Relaxed structures from a DFT study of the Σ9 (5 5 11)/(1 1 13)[1-10] asymmetric tilt grain boundary in diamond-cubic Si

They can include metastable forms and reference structures, such as a clean host or a free molecule. Learned potentials proposed many of the starting structures, and made any amorphous part.

One form of the boundary (Si198), relaxed in r2SCAN:
198
Lattice="3.8497 0 -0.0003 1.9248 25.1704 -0.0033 -1.4779 -4.5129 41.6761" pbc="T T T"
Si 1.941 21.64 0.11
Si 1.911 19.284 0.299
Si 1.927 12.216 0.591
Si 1.942 9.866 0.779
Si 1.9 2.79 1.032
Si 1.912 0.444 1.1
Si 3.87 16.181 1.402
Si 3.833 18.545 1.429
Si 3.867 6.77 1.87
Si 3.877 9.136 1.931
Si 1.907 22.544 2.286
Si 1.91 24.9 2.269
Si 1.957 15.431 2.524
Si 1.956 13.087 2.806
Si 1.939 5.991 2.958
Si 1.858 3.658 3.221
Si 3.825 21.813 3.417
Si 3.803 19.464 3.598
Si 3.886 12.364 4.005
Si 3.93 10.009 4.143
Si 3.765 2.966 4.408
Si -0.035 0.601 4.492
Si 1.984 16.371 4.651
Si 1.871 18.705 4.719
Si 1.945 6.876 5.092
Si 2.021 9.228 5.259
Si 3.802 22.658 5.606
Si 1.891 -0.133 5.662
Si 3.924 15.662 5.758
Si 3.863 13.348 6.176
Si 3.862 6.215 6.264
Si 3.686 3.871 6.613
Si 1.871 21.839 6.677
Si 1.815 19.497 6.941
Si 2.104 9.201 7.643
Si 1.929 13.144 7.566
Si 1.721 3.14 7.796
Si 1.854 0.747 7.9
Si 4.01 16.426 7.95
Si 4.111 7.807 7.986
Si 3.722 18.77 8.13
Si 2.128 15.288 8.723
Si 1.76 22.691 8.818
Si 1.679 11.193 8.946
Si -0.061 -0.111 8.984
Si 1.347 4.168 9.921
Si 1.085 6.61 9.868
Si 3.663 21.98 9.982
Si 3.51 11.245 10.368
Si 3.438 19.615 10.358
Si 2.928 15.405 10.952
Si 3.043 7.254 11.074
Si 3.262 3.692 11.243
Si 0.013 -0.214 11.363
Si 1.424 18.887 11.585
Si 3.226 13.185 11.747
Si 3.942 23.569 11.701
Si 1.07 16.496 11.882
Si 3.268 9.437 11.963
Si 3.35 1.755 12.647
Si 3.138 5.562 12.665
Si 1.278 13.244 13.101
Si 1.322 9.51 13.357
Si 4.774 22.429 13.605
Si 4.998 19.995 13.685
Si 1.222 5.671 13.967
Si 1.144 15.418 14.017
Si 1.379 1.843 14.065
Si 1.22 11.493 14.621
Si 2.887 23.085 14.805
Si 1.286 7.777 14.989
Si 3.065 19.538 15.009
Si 1.285 3.83 15.387
Si 3.072 15.607 15.367
Si 1.191 0.091 15.686
Si 3.137 11.697 15.953
Si 3.2 7.923 16.345
Si 2.992 21.422 16.413
Si 3.066 17.676 16.497
Si 3.201 4.017 16.726
Si 3.085 13.833 16.97
Si 3.117 0.239 17.073
Si 3.142 9.956 17.531
Si 4.933 21.576 17.71
Si 3.187 6.099 17.864
Si 1.14 17.793 17.881
Si 3.138 2.277 18.276
Si 1.16 13.967 18.336
Si 3.111 -1.484 18.717
Si 1.211 10.1 18.871
Si 1.251 6.245 19.234
Si 1.122 19.769 19.166
Si 1.147 16.032 19.48
Si 1.218 2.448 19.617
Si 1.162 12.209 19.926
Si 1.189 -1.348 20.074
Si 1.212 8.3 20.397
Si 3.056 19.929 20.491
Si 1.224 4.483 20.819
Si 3.069 16.17 20.856
Si 1.237 0.724 21.184
Si 3.081 12.352 21.278
Si 3.104 22 21.601
Si 3.131 8.443 21.75
Si 3.075 18.204 22.059
Si 3.146 4.621 22.195
Si 3.042 14.408 22.442
Si 3.171 0.883 22.51
Si 3.082 10.552 22.804
Si 1.182 22.136 22.958
Si 3.133 6.685 23.339
Si 1.155 18.376 23.4
Si 3.153 2.86 23.794
Si 1.106 14.553 23.811
Si -0.639 -0.924 23.966
Si 1.151 10.697 24.145
Si 1.176 20.413 24.602
Si 1.208 6.819 24.705
Si 1.092 16.635 24.949
Si 1.227 2.977 25.179
Si 1.301 -0.769 25.263
Si 1.093 12.729 25.33
Si 1.156 8.955 25.723
Si 3.102 20.562 25.99
Si 1.221 5.046 26.308
Si 3.008 16.822 26.289
Si 1.228 1.114 26.666
Si 3.007 12.876 26.686
Si 1.406 -2.433 26.87
Si 3.073 9.159 27.054
Si 2.914 18.809 27.61
Si 3.149 5.234 27.659
Si 3.071 14.981 27.709
Si -0.704 0.657 27.99
Si -0.481 -1.776 28.07
Si 2.971 11.142 28.319
Si 3.015 7.408 28.575
Si 1.155 15.09 29.01
Si 0.943 18.897 29.029
Si 1.025 11.216 29.713
Si 3.223 4.156 29.794
Si 1.067 7.468 29.928
Si 0.351 -2.917 29.975
Si 2.869 1.765 30.091
Si 4.28 20.866 30.312
Si 1.031 16.96 30.433
Si 1.25 13.399 30.601
Si 1.365 5.247 30.723
Si 0.855 1.037 31.317
Si 0.783 9.408 31.307
Si 0.63 -1.328 31.693
Si 3.208 14.042 31.807
Si 2.946 16.484 31.754
Si 2.615 9.459 32.73
Si 4.354 20.763 32.692
Si 2.533 -2.039 32.857
Si 2.165 5.364 32.952
Si 0.571 1.882 33.546
Si 0.283 4.227 33.726
Si 0.182 12.845 33.689
Si 2.439 19.905 33.776
Si 2.572 17.513 33.88
Si 2.189 11.451 34.032
Si 2.364 7.508 34.109
Si 2.478 1.156 34.734
Si 2.422 -1.187 34.998
Si 0.607 16.782 35.062
Si 0.431 14.437 35.412
Si 0.43 7.304 35.499
Si 0.369 4.99 35.917
Si 2.402 20.786 36.014
Si 0.491 -2.006 36.069
Si 2.272 11.425 36.416
Si 2.349 13.776 36.583
Si 2.422 1.947 36.956
Si 2.309 4.281 37.024
Si 4.328 20.052 37.183
Si 0.528 17.687 37.268
Si 0.363 10.643 37.532
Si 0.407 8.289 37.671
Si 0.491 1.188 38.078
Si 0.468 -1.161 38.258
Si 2.435 16.994 38.454
Si 2.354 14.662 38.717
Si 2.337 7.565 38.869
Si 2.336 5.221 39.151
Si 2.383 -4.248 39.407
Si 2.386 -1.892 39.389
Si 0.416 11.517 39.745
Si 0.426 13.882 39.805
Si 0.46 2.107 40.247
Si 0.423 4.471 40.274
Si 2.393 17.862 40.644
Si 2.381 20.208 40.575
Si 2.351 10.787 40.897
Si 2.366 8.436 41.084
Si 2.382 1.368 41.376
Si 2.352 -0.987 41.565

One form of the boundary (Si190), relaxed in r2SCAN:
190
Lattice="3.8497 0 -0.0001 1.9248 25.1704 -0.0022 -1.5615 4.7555 39.8168" pbc="T T T"
Si 1.108 6.721 0.443
Si 0.985 9.075 0.376
Si 2.866 22.431 0.528
Si 2.887 24.788 0.558
Si 2.865 15.362 0.794
Si 2.871 13.016 1.082
Si 2.9 3.639 1.642
Si 3.052 6.001 1.609
Si 4.783 21.703 1.641
Si 4.693 19.354 1.748
Si 0.943 12.283 2.24
Si 0.948 9.93 2.59
Si 0.96 2.852 2.727
Si 0.979 0.505 2.761
Si 2.767 18.622 2.894
Si 2.829 16.284 2.953
Si 3.182 6.825 3.849
Si 2.867 9.199 3.803
Si 4.793 22.609 3.796
Si 4.832 24.949 3.906
Si 4.752 15.592 4.112
Si 0.845 13.253 4.356
Si 0.931 3.636 4.929
Si 2.863 21.843 4.86
Si 1.323 5.969 4.97
Si 2.747 19.545 5.065
Si 2.751 12.545 5.501
Si 2.616 10.24 5.965
Si 2.815 2.886 6.075
Si 4.787 16.599 6.229
Si 4.659 18.902 6.249
Si 4.859 25.713 6.17
Si 2.87 22.57 7.044
Si 2.118 6.263 7.248
Si 0.627 9.777 7.303
Si 2.946 24.904 7.262
Si 2.873 15.949 7.355
Si 2.768 13.661 7.529
Si 0.251 7.489 7.904
Si 2.418 3.991 8.124
Si 4.789 21.894 8.208
Si 4.608 19.566 8.542
Si 0.837 13.33 8.809
Si 0.551 11.086 9.384
Si 0.477 3.56 9.452
Si 2.988 24.802 9.635
Si 2.973 16.441 9.655
Si 2.648 18.807 9.731
Si 4.993 23.423 9.971
Si 0.286 7.486 10.221
Si 1.109 15.187 10.319
Si 2.415 10.73 10.717
Si 0.523 1.598 10.886
Si 0.386 5.288 11.007
Si 2.231 8.45 11.173
Si 1.905 22.183 11.848
Si 2.158 19.749 11.883
Si 2.39 1.573 12.32
Si 2.298 5.272 12.324
Si 1.819 14.443 12.482
Si 2.089 12.015 12.706
Si 3.863 22.79 13.063
Si 4.056 19.236 13.205
Si 2.223 7.409 13.266
Si 2.29 3.466 13.736
Si 3.788 15.157 13.683
Si 4.085 24.967 13.925
Si 4.01 11.578 14.043
Si 0.286 7.646 14.566
Si 3.967 21.101 14.645
Si 3.954 17.326 14.665
Si 0.341 3.706 15.054
Si 2.153 25.112 15.319
Si 3.929 13.526 15.361
Si 0.206 9.754 15.599
Si 2.049 21.264 15.944
Si 0.272 5.843 16.1
Si 2.038 17.461 16.082
Si 2.15 27.115 16.578
Si 2.021 13.661 16.68
Si 2.128 9.869 16.976
Si 2.121 23.376 16.963
Si 2.183 5.998 17.448
Si 2.039 19.449 17.391
Si 2.081 15.742 17.747
Si 4.065 27.281 17.914
Si 2.099 11.883 18.189
Si 4.039 23.507 18.329
Si 2.145 8.086 18.564
Si 3.975 19.62 18.732
Si 2.12 4.215 18.983
Si 4.013 15.86 19.124
Si 0.184 12.029 19.52
Si 4.026 25.55 19.495
Si 0.216 8.226 19.942
Si 3.996 21.696 19.875
Si 0.186 4.373 20.322
Si 4.028 17.893 20.297
Si 0.199 14.062 20.694
Si 2.092 25.708 20.834
Si 0.237 10.302 21.085
Si 2.067 21.837 21.253
Si 0.173 6.416 21.488
Si 2.113 18.04 21.628
Si 0.147 2.642 21.903
Si 2.131 14.18 22.07
Si 2.173 10.473 22.427
Si 2.029 23.924 22.37
Si 2.084 20.053 22.841
Si 2.091 6.547 22.854
Si 2.191 16.261 23.137
Si 2.063 2.807 23.24
Si 2.175 12.462 23.735
Si 3.94 24.08 23.717
Si 2.163 8.658 23.873
Si 4.006 20.168 24.218
Si 2.059 4.811 24.498
Si 0.284 16.396 24.457
Si 3.871 26.217 24.763
Si 0.245 8.822 25.172
Si 0.258 12.596 25.152
Si 3.926 22.276 25.251
Si 0.202 18.344 25.774
Si 0.128 4.956 25.892
Si 0.424 14.765 26.134
Si 1.922 26.456 26.081
Si 0.157 10.687 26.612
Si 1.989 22.513 26.551
Si 0.349 7.133 26.754
Si 2.123 17.908 27.111
Si 2.393 15.48 27.335
Si 1.914 24.651 27.493
Si 1.822 28.349 27.497
Si 2.054 10.173 27.934
Si 2.307 7.74 27.969
Si 1.981 21.473 28.644
Si 3.826 24.634 28.81
Si 3.689 28.324 28.931
Si 1.797 19.192 29.1
Si 3.104 14.736 29.498
Si 3.926 22.437 29.596
Si -0.781 6.499 29.846
Si 1.564 11.115 30.086
Si 1.224 5.121 30.183
Si 1.239 13.482 30.162
Si 3.661 18.836 30.433
Si 3.735 26.362 30.366
Si 3.376 16.593 31.008
Si -0.396 10.356 31.275
Si -0.577 8.029 31.609
Si 1.794 25.932 31.694
Si 3.961 22.433 31.913
Si 1.444 16.262 32.288
Si 1.339 13.974 32.462
Si 3.585 20.146 32.514
Si 1.266 5.019 32.555
Si 2.094 23.659 32.569
Si 1.342 7.353 32.773
Si -0.647 4.21 33.647
Si -0.447 11.021 33.568
Si -0.575 13.323 33.588
Si 1.397 27.037 33.742
Si 1.596 19.683 33.852
Si 1.461 17.378 34.317
Si 1.465 10.378 34.752
Si 2.889 23.954 34.847
Si 3.281 26.286 34.889
Si 1.349 8.079 34.958
Si 3.367 16.669 35.461
Si -0.54 14.331 35.705
Si -0.619 4.973 35.911
Si -0.581 7.313 36.021
Si 1.345 20.723 36.014
Si 1.03 23.097 35.968
Si 1.445 11.3 36.923
Si 1.383 13.639 36.864
Si 3.252 27.07 37.09
Si 3.233 29.418 37.056
Si 3.265 19.993 37.228
Si 3.269 17.639 37.577
Si -0.481 10.569 38.069
Si -0.571 8.22 38.176
Si 1.16 23.922 38.208
Si 1.312 26.284 38.175
Si 1.341 16.906 38.736
Si 1.347 14.561 39.023
Si 1.325 5.135 39.259
Si 1.346 7.492 39.29
Si 3.228 20.847 39.442
Si 3.104 23.202 39.374

One form of the boundary (Si198), relaxed in r2SCAN:
198
Lattice="3.8497 0 -0.0001 1.9248 25.1704 -0.003 -1.326 -4.8516 41.61" pbc="T T T"
Si 1.947 21.645 0.074
Si 1.936 19.288 0.239
Si 1.925 12.214 0.588
Si 1.9 9.864 0.778
Si 1.92 0.444 1.105
Si 1.899 2.791 1.071
Si 3.899 16.186 1.389
Si 3.859 18.547 1.374
Si 3.831 6.764 1.941
Si 3.827 9.129 1.919
Si -0.003 -0.267 2.276
Si 1.928 22.545 2.256
Si 1.982 15.434 2.505
Si 1.953 13.094 2.792
Si 1.903 5.996 3.052
Si 1.872 3.656 3.27
Si 3.851 21.804 3.378
Si 3.837 19.458 3.548
Si 3.88 12.368 3.983
Si 3.84 10.015 4.106
Si -0.009 0.597 4.508
Si 3.788 2.973 4.463
Si 2.029 16.373 4.624
Si 1.908 18.701 4.672
Si 1.893 6.878 5.202
Si 1.913 9.246 5.211
Si 3.843 22.631 5.57
Si 1.921 -0.168 5.656
Si 3.97 15.664 5.727
Si 3.901 13.357 6.146
Si 3.812 6.259 6.428
Si 1.916 21.812 6.636
Si 3.73 3.872 6.688
Si 1.862 19.476 6.898
Si 1.973 13.189 7.532
Si 1.902 9.337 7.556
Si 1.784 3.061 7.817
Si 1.905 0.667 7.904
Si 4.072 16.421 7.915
Si 3.854 8.047 8.032
Si 3.772 18.746 8.082
Si 2.192 15.302 8.7
Si 1.822 22.61 8.793
Si 1.709 11.275 8.913
Si -0.004 -0.194 8.997
Si 3.728 21.866 9.94
Si 1.642 3.866 10.036
Si 3.896 7.457 10.278
Si 3.573 11.255 10.31
Si 3.498 19.519 10.328
Si 2.02 6.157 10.629
Si 2.999 15.349 10.931
Si 3.511 3.34 11.325
Si 0.108 -0.408 11.375
Si 1.487 18.79 11.554
Si 3.293 13.135 11.718
Si 4.029 23.392 11.691
Si 3.513 9.327 11.758
Si 1.139 16.411 11.877
Si 3.005 5.246 12.604
Si 3.497 1.479 12.74
Si 1.354 13.136 13.064
Si 1.531 9.335 13.185
Si 4.857 22.277 13.606
Si 1.226 19.853 13.673
Si 1.122 5.493 13.912
Si 1.228 15.298 14.001
Si 1.504 1.65 14.129
Si 1.374 11.311 14.508
Si 2.971 22.931 14.805
Si 1.369 7.622 14.864
Si 3.144 19.374 14.989
Si 3.158 15.454 15.349
Si 1.27 3.677 15.377
Si 1.286 -0.087 15.73
Si 3.279 11.512 15.857
Si 3.28 7.76 16.242
Si 3.076 21.254 16.395
Si 3.154 17.513 16.482
Si 3.199 3.862 16.714
Si 3.196 13.642 16.911
Si 3.204 0.07 17.098
Si 3.226 9.783 17.452
Si 5.017 21.406 17.689
Si 3.252 5.961 17.81
Si 1.229 17.619 17.863
Si 3.171 2.124 18.268
Si 1.266 13.774 18.285
Si 3.192 -1.66 18.71
Si 1.292 9.926 18.804
Si 1.217 19.596 19.139
Si 1.317 6.103 19.188
Si 1.246 15.836 19.442
Si 1.255 2.299 19.603
Si 1.247 12.023 19.885
Si 1.267 -1.517 20.051
Si 1.283 8.15 20.363
Si 3.153 19.754 20.458
Si 1.28 4.344 20.787
Si 3.167 15.97 20.823
Si 1.294 0.56 21.152
Si 3.164 12.164 21.246
Si 3.18 21.83 21.558
Si 3.2 8.291 21.725
Si 3.192 18.014 22.006
Si 3.201 4.478 22.168
Si 3.13 14.211 22.422
Si 3.23 0.718 22.471
Si 3.154 10.388 22.805
Si 1.254 21.974 22.899
Si 3.181 6.54 23.325
Si 1.276 18.19 23.341
Si 3.218 2.695 23.746
Si 1.194 14.353 23.799
Si -0.57 -1.092 23.92
Si 1.221 10.531 24.158
Si 1.243 20.244 24.512
Si 1.251 6.672 24.698
Si 1.248 16.452 24.896
Si 1.293 2.801 25.127
Si 1.371 -0.94 25.215
Si 1.166 12.554 25.368
Si 1.168 8.802 25.752
Si 3.161 20.401 25.88
Si 3.177 16.637 26.232
Si 1.289 4.86 26.26
Si 1.303 0.94 26.621
Si 3.078 12.692 26.746
Si 1.476 -2.617 26.805
Si 3.073 9.003 27.101
Si 2.943 18.664 27.48
Si 3.219 5.016 27.608
Si 3.325 14.821 27.697
Si 3.221 0.461 27.937
Si -0.41 -1.963 28.003
Si 2.916 10.979 28.425
Si 3.093 7.178 28.546
Si 0.95 18.835 28.87
Si 1.442 15.068 29.006
Si 3.308 3.903 29.732
Si 0.418 -3.078 29.919
Si 1.154 7.179 29.891
Si 0.934 10.987 29.852
Si 2.96 1.523 30.056
Si 4.339 20.722 30.235
Si 0.936 16.974 30.284
Si 1.448 4.965 30.679
Si 2.427 14.157 30.98
Si 0.949 0.795 31.281
Si 0.874 9.059 31.299
Si 0.551 12.857 31.331
Si 2.805 16.447 31.573
Si 0.719 -1.552 31.669
Si 4.451 20.508 32.612
Si 2.738 9.039 32.696
Si 2.625 -2.296 32.816
Si 2.255 5.012 32.909
Si 0.675 1.568 33.527
Si 0.593 12.267 33.577
Si 0.375 3.893 33.694
Si 2.541 19.647 33.705
Si 2.663 17.253 33.793
Si 2.474 7.125 34.077
Si 2.545 10.977 34.053
Si 2.585 0.838 34.711
Si 0.717 16.442 34.921
Si 2.531 -1.498 34.974
Si 0.635 14.055 35.181
Si 0.546 6.957 35.464
Si 0.477 4.65 35.883
Si 0.604 -2.317 36.04
Si 2.525 20.482 35.953
Si 2.534 11.068 36.398
Si 2.554 13.436 36.407
Si 2.539 1.613 36.938
Si 2.418 3.941 36.985
Si 0.659 17.341 37.147
Si 4.456 19.716 37.101
Si 0.607 10.299 37.503
Si 0.567 7.946 37.627
Si 0.61 0.856 38.062
Si 0.596 -1.49 38.231
Si 2.575 16.657 38.34
Si 2.544 14.318 38.557
Si 2.494 7.22 38.818
Si 2.465 4.88 39.105
Si 4.45 20.581 39.333
Si 2.519 -2.231 39.353
Si 0.62 11.185 39.69
Si 0.616 13.55 39.669
Si 0.588 1.767 40.236
Si 0.548 4.128 40.22
Si 2.548 17.523 40.539
Si 2.527 19.87 40.505
Si 2.547 10.45 40.831
Si 2.521 8.1 41.022
Si 2.511 1.026 41.371
Si 2.5 -1.331 41.536
